Relaxed structures: amorphous SiO2/HfO2 with an oxide layer of 75% Al and 25% Yb

Each slab has the added oxide between SiO2 below and HfO2 above. Learned potentials melted, quenched and relaxed it. DFT then relaxed only its middle, for up to 12 steps.

A slab (Al6Hf24O108Si24Yb2), relaxed in r2SCAN:
164
Lattice="10.5 0 0 0 10.5 0 0 0 29" pbc="T T F"
O 7.371 4.934 5.516
O 4.651 5.591 5.488
O 2.756 3.813 5.724
O 6.246 7.569 5.703
O 1.428 1.684 5.763
O 9.384 2.866 5.758
O 9.777 0.232 6.028
Si 6.162 5.963 6.005
O 4.251 1.66 6.19
Si 10.389 1.69 6.332
Si 8.045 3.649 6.345
Si 3.29 5.213 6.307
O 2.093 6.323 6.319
O 6.211 10.37 6.329
Si 2.782 2.344 6.412
O 6.855 2.518 6.368
O 8.3 8.687 6.476
Si 6.706 8.83 6.649
O 0.492 8.458 6.666
Si 5.757 1.38 6.803
Si 9.676 9.382 6.912
Si 1.117 7.121 7.358
O 6.214 5.723 7.611
O 8.59 4.231 7.785
O 3.717 4.89 7.837
O 10.267 6.33 7.844
O 10.495 1.789 7.964
O 2.528 2.356 8.031
O 6.161 8.542 8.146
O 5.701 1.542 8.416
O 9.468 9.701 8.482
O 0.676 4.146 8.648
Si 9.78 4.975 8.61
Si 5.046 5.304 8.643
O 2.06 7.514 8.629
Si 1.121 2.605 8.805
O 5.364 3.923 9.53
O 5.045 6.6 9.635
Si 6.146 7.817 9.581
O 1.109 10.02 9.634
Si 5.759 2.354 9.808
O 3.514 9.49 9.803
Si 2.082 8.726 9.865
Si 10.022 10.084 9.892
O 9.069 4.699 10.023
O 7.639 7.282 9.952
O 9.382 0.961 10.392
O 1.459 2.483 10.406
O 4.789 1.283 10.614
O 7.184 2.364 10.622
O 5.722 8.932 10.705
O 9.555 8.883 10.841
Si 4.584 10.17 10.812
Si 8.719 7.577 11.145
Si 8.124 1.266 11.39
O 1.714 8.335 11.408
O 9.797 6.425 11.5
Si 9.349 4.837 11.601
O 7.209 0.034 11.787
Si 1.301 2.788 12.021
O 10.432 3.723 12.063
O 4.337 10.091 12.416
O 8.023 4.855 12.525
O 7.806 7.738 12.483
O 1.763 1.384 12.67
O 8.925 1.561 12.794
Si 1.119 8.662 12.953
O 2.174 3.774 13.106
Yb 6.374 9.216 13.065
O 10.288 9.698 13.156
Al 3.004 0.358 13.422
Al 7.474 6.238 13.417
O 0.739 7.23 13.525
Si 9.36 0.341 13.803
O 5.846 6.827 13.827
O 2.22 9.394 13.834
O 7.919 10.185 14.466
O 3.96 0.949 14.721
Si 1.972 4.116 14.672
O 8.644 6.443 14.769
Al 10.446 6.529 14.842
O 0.495 4.819 14.983
O 9.781 1.13 15.191
O 3.263 4.935 15.265
Hf 4.808 6.332 15.457
O 6.648 1.797 15.739
O 6.537 4.932 15.756
Al 8.163 0.872 15.914
O 1.929 2.961 15.894
O 3.706 7.906 15.881
Al 4.998 1.283 15.965
O 0.243 7.499 16.249
Al 7.74 6.305 16.261
O 6.3 7.391 16.471
Yb 10.361 3.399 16.74
O 8.502 2.35 17.121
O 4.82 2.648 17.14
Hf 6.801 3.454 17.13
O 8.517 4.996 17.309
O 4.954 10.477 17.263
Hf 3.146 3.902 17.412
O 4.597 5.333 17.38
Hf 3.237 8.982 17.41
O 1.442 10.14 17.432
O 8.225 10.289 17.396
O 8.456 7.641 17.508
O 1.328 4.726 17.633
Hf 10.445 8.622 17.74
Hf 6.692 8.756 17.979
O 1.928 7.755 18.291
O 4.7 8.09 18.463
O 10.425 2.107 18.601
O 2.982 2.256 18.744
Hf 8.557 1.139 18.919
O 6.699 2.161 18.888
Hf 1.455 0.886 19.013
Hf 4.902 1.135 19.003
Hf 1.286 6.043 19.102
Hf 5.094 6.23 19.097
Hf 8.515 6.153 19.056
O 6.664 4.898 19.348
O 10.181 7.358 19.265
O 6.851 7.39 19.399
O 10.127 10.193 19.444
O 3.262 10.266 19.442
O 3.206 5.128 19.461
O 6.568 10.2 19.48
O 10.1 4.894 19.575
O 1.422 0.85 21.128
O 4.917 0.848 21.122
O 8.426 0.852 21.12
O 1.423 6.098 21.125
O 4.92 6.099 21.125
O 8.423 6.102 21.122
O 1.421 3.576 21.318
O 4.918 3.578 21.314
O 8.419 3.58 21.315
O 1.423 8.825 21.316
O 4.919 8.828 21.32
O 8.422 8.831 21.316
Hf 3.169 4.697 21.609
Hf 6.669 4.697 21.608
Hf 10.169 4.696 21.608
Hf 3.17 9.946 21.613
Hf 6.67 9.945 21.607
Hf 10.174 9.947 21.609
Hf 1.42 2.112 22.71
Hf 4.918 2.111 22.703
Hf 8.42 2.11 22.703
Hf 1.421 7.361 22.707
Hf 4.92 7.36 22.708
Hf 8.421 7.363 22.704
O 3.171 0.823 23.082
O 6.671 0.821 23.073
O 10.17 0.822 23.08
O 3.17 3.264 23.136
O 6.667 3.261 23.129
O 10.168 3.263 23.133
O 3.17 6.072 23.08
O 6.672 6.072 23.076
O 10.171 6.073 23.076
O 3.169 8.513 23.14
O 6.671 8.513 23.133
O 10.171 8.515 23.134

A slab (Al6Hf24O108Si24Yb2), relaxed in r2SCAN:
164
Lattice="10.5 0 0 0 10.5 0 0 0 29" pbc="T T F"
O 0.847 8.879 5.357
O 0.932 1.259 5.573
O 0.265 6.257 5.684
O 2.784 7.264 5.699
Si 1.23 7.497 6.127
Si 0.783 10.255 6.208
O 1.045 3.868 6.278
O 8.918 4.305 6.346
O 5.348 8.243 6.309
O 4.71 5.647 6.437
Si 10.377 4.962 6.591
Si 4.135 7.156 6.556
Si 1.398 2.364 6.702
O 9.794 10.191 6.805
O 8.168 1.87 6.928
O 2.973 2.084 7.003
O 4.761 0.127 7.094
O 6.418 3.913 7.124
O 2.071 10.156 7.227
Si 7.937 3.423 7.301
O 7.31 9.97 7.309
Si 5.804 9.42 7.378
Si 8.584 0.428 7.552
Si 3.33 0.616 7.633
Si 5.347 4.935 7.753
O 1.03 7.616 7.757
O 0.608 2.029 8.083
O 3.703 7.353 8.115
O 10.328 5.417 8.153
O 4.253 4.157 8.662
O 5.888 6.121 8.775
O 8.192 3.64 8.875
Si 0.256 6.779 8.922
O 5.713 8.797 8.881
O 9.165 0.664 9.073
O 3.46 0.611 9.24
Si 4.938 7.411 9.172
O 9.328 7.473 9.275
Si 0.021 1.47 9.487
O 1.186 0.627 10.238
Si 4.181 3.755 10.215
Si 7.346 3.322 10.272
O 1.135 6.731 10.285
O 2.925 2.771 10.419
O 5.729 3.362 10.416
O 7.956 9.448 10.35
Si 2.708 1.169 10.531
O 7.518 1.758 10.543
Si 8.838 8.166 10.649
O 10.136 2.463 10.728
O 4.598 7.269 10.791
Si 7.628 0.292 11.202
O 7.815 4.473 11.329
O 3.844 4.886 11.317
O 10.195 8.628 11.415
O 8.024 7.101 11.56
Si 1.058 7.782 11.551
O 2.37 8.652 11.723
O 6.225 10.408 11.83
O 3.313 0.731 11.929
Si 4.453 6.181 12.027
O 8.916 0.528 12.205
Si 9.92 1.813 12.228
Si 7.544 5.752 12.277
O 5.95 5.929 12.669
Al 3.014 9.816 12.797
O 0.85 6.954 12.935
O 0.768 1.412 13.028
O 9.267 2.956 13.129
O 3.388 6.393 13.352
Al 5.957 10.373 13.486
O 8.481 5.549 13.654
O 4.449 9.497 13.843
O 6.186 1.556 13.98
Al 9.805 4.301 13.993
Si 1.827 6.222 13.973
O 0.965 4.878 14.297
O 2.003 9.849 14.324
O 7.194 9.511 14.354
Al 0.937 0.697 14.555
O 3.85 2.848 14.639
Si 5.36 2.385 15.008
O 9.871 0.538 15.437
O 1.93 7.096 15.452
Yb 3.391 8.78 15.518
O 9.109 3.81 15.587
O 9.572 7.869 15.595
O 6.059 3.613 15.843
Yb 8.346 5.967 15.813
Hf 8.323 9.504 15.797
Al 8.939 2.099 15.96
O 1.644 1.482 16.072
Al 3.211 2.197 16.092
O 6.793 7.313 16.095
O 4.818 1.241 16.28
O 7.612 1.011 16.448
Hf 0.565 7.702 16.969
O 1.929 9.438 17.18
O 4.574 9.034 17.409
O 3.671 3.159 17.488
O 9.892 6.162 17.485
O 9.769 2.105 17.574
O 7.157 9.334 17.594
O 9.878 9.374 17.645
Hf 0.584 0.548 17.688
Hf 5.623 4.144 17.692
O 4.56 5.947 17.663
Hf 6.007 7.475 17.844
Hf 6.122 0.607 17.85
O 7.214 5.412 17.928
O 6.733 2.608 18.409
O 2.064 7.409 18.599
O 2.121 0.893 18.917
Hf 3.304 9.35 18.942
Hf 8.592 2.224 19.206
Hf 3.216 5.939 19.203
Hf 8.812 5.957 19.161
Hf 8.558 9.271 19.232
Hf 2.986 2.723 19.303
O 1.971 4.344 19.346
O 7.405 7.551 19.312
O 4.644 0.439 19.392
O 7.457 0.488 19.433
O 9.969 0.591 19.618
O 4.621 4.102 19.642
O 9.402 4.079 19.645
O 4.494 7.688 19.645
O 9.886 7.648 19.71
O 3.443 2.374 21.278
O 8.69 2.372 21.274
O 3.438 5.866 21.28
O 8.687 5.866 21.281
O 3.441 9.365 21.281
O 8.69 9.363 21.279
O 0.716 2.369 21.474
O 5.967 2.367 21.47
O 0.713 5.868 21.483
O 5.965 5.867 21.477
O 0.716 9.365 21.477
O 5.965 9.366 21.474
Hf 4.853 0.618 21.763
Hf 10.104 0.617 21.761
Hf 4.85 4.117 21.762
Hf 10.1 4.117 21.767
Hf 4.851 7.615 21.764
Hf 10.101 7.617 21.77
Hf 2.188 2.368 22.862
Hf 7.438 2.368 22.858
Hf 2.187 5.866 22.866
Hf 7.436 5.866 22.865
Hf 2.187 9.365 22.865
Hf 7.436 9.365 22.862
O 3.481 0.619 23.233
O 8.729 0.62 23.228
O 3.479 4.117 23.236
O 8.729 4.116 23.238
O 3.478 7.616 23.235
O 8.728 7.617 23.24
O 1.041 0.618 23.288
O 6.29 0.619 23.288
O 1.038 4.115 23.294
O 6.288 4.116 23.288
O 1.038 7.619 23.297
O 6.288 7.617 23.29
